Relaxed structures from a DFT study of gaseous CoF3; name: cobalt trifluoride

They can include metastable forms and fragments. An ion may have rearranged or come apart. Learned potentials proposed many of the starting structures.

The neutral form of CoF3 (1 Co and 3 F atoms, quintet), relaxed in ωB97X-D3(BJ):
4
pbc="F F F"
Co 0 0 -0.001
F 0.344 1.028 -1.339
F 1.213 -0.315 1.179
F -1.558 -0.714 0.16

The cation of CoF3 (1 Co and 3 F atoms, charge +1, sextet), relaxed in ωB97X-D3(BJ):
4
pbc="F F F"
Co 0.006 -0.015 -0.012
F 0.334 1.015 -1.299
F 1.189 -0.324 1.141
F -1.529 -0.676 0.169

The anion of CoF3 (1 Co and 3 F atoms, charge -1, quartet), relaxed in ωB97X-D3(BJ):
4
pbc="F F F"
Co -0.038 -0.001 0.012
F 0.415 1.113 -1.395
F 1.322 -0.325 1.225
F -1.699 -0.787 0.159
